Relaxed structures: Fm-3m Ir(110) on Fm-3m Rh(110)

1 cell of Ir(110) on 1 of Rh(110), with [1-10] along [1-10]; the film is strained by −1.0% and −1.0% in the plane and +0.8% along its normal. The learned potential PET-MAD placed the film on the substrate, for up to three pairs of terminations. DFT then relaxed up to 6 Å on each side of the interface, with the rest of the substrate held and the rest of the film rigid, and the same atoms of each slab alone.

The interface (Ir9Rh9), relaxed in r2SCAN+rVV10:
18
Lattice="2.6831 0 0 0 3.7945 0 0 0 35.84" pbc="T T F"
Rh 0.005 3.792 6.545
Rh 1.343 1.897 7.748
Rh 0.002 0.001 9.108
Rh 1.342 1.897 10.479
Rh 0 0 11.774
Rh 1.342 1.898 13.131
Rh 0 3.794 14.47
Rh 1.342 1.897 15.802
Rh 0 3.794 17.163
Ir 1.342 1.897 18.513
Ir 0 3.794 19.877
Ir 1.342 1.897 21.236
Ir 0.001 3.794 22.597
Ir 1.342 1.897 23.987
Ir 0.001 3.793 25.311
Ir 1.343 1.896 26.698
Ir 0.004 3.793 28.099
Ir 1.347 1.895 29.317

The slab of Fm-3m Rh(110) alone (Rh9), relaxed in r2SCAN+rVV10:
9
Lattice="2.6831 0 0 0 3.7945 0 0 0 24" pbc="T T F"
Rh 0.005 3.792 6.761
Rh 1.343 1.897 7.964
Rh 0.002 0.001 9.324
Rh 1.342 1.897 10.694
Rh 0 0 11.99
Rh 1.341 1.897 13.339
Rh 0 0 14.677
Rh 1.342 1.897 16.037
Rh 0 0 17.253

The strained slab of Fm-3m Ir(110) alone (Ir9), relaxed in r2SCAN+rVV10:
9
Lattice="2.6831 0 0 0 3.7945 0 0 0 24" pbc="T T F"
Ir 1.344 1.896 6.657
Ir 0.002 3.793 7.885
Ir 1.343 1.896 9.28
Ir 0.001 3.793 10.638
Ir 1.342 1.896 12.008
Ir 0.001 3.793 13.332
Ir 1.343 1.895 14.719
Ir 0.004 3.792 16.12
Ir 1.347 1.894 17.338
